Relaxed crystal structures

Mg2Zn3SeS4 (Cm), relaxed in r2SCAN:
{"group": "Cm", "cell": {"a": 13.038, "b": 3.923, "c": 9.619, "beta": 119.47}, "sites": [["Zn", "2a", 0, 0, 0], ["Zn", "2a", 0.7878, 0, 0.2004], ["Zn", "2a", 0.5987, 0, 0.4051], ["Mg", "2a", 0.3977, 0, 0.5974], ["Mg", "2a", 0.2033, 0, 0.8068], ["Se", "2a", -0.0079, 0, 0.2497], ["S", "2a", 0.7906, 0, 0.4449], ["S", "2a", 0.6009, 0, 0.6496], ["S", "2a", 0.4064, 0, 0.8579], ["S", "2a", 0.1962, 0, 0.0573]]}

Zn5SeS4 (I-4), relaxed in HSEsol:
{"group": "I-4", "cell": {"a": 8.564, "c": 5.417}, "sites": [["Se", "2a", 0, 0, 0], ["S", "8g", 0.1977, 0.4004, -0.0002], ["Zn", "2c", 0, 0.5, 0.25], ["Zn", "8g", 0.2056, 0.8965, 0.2603]]}
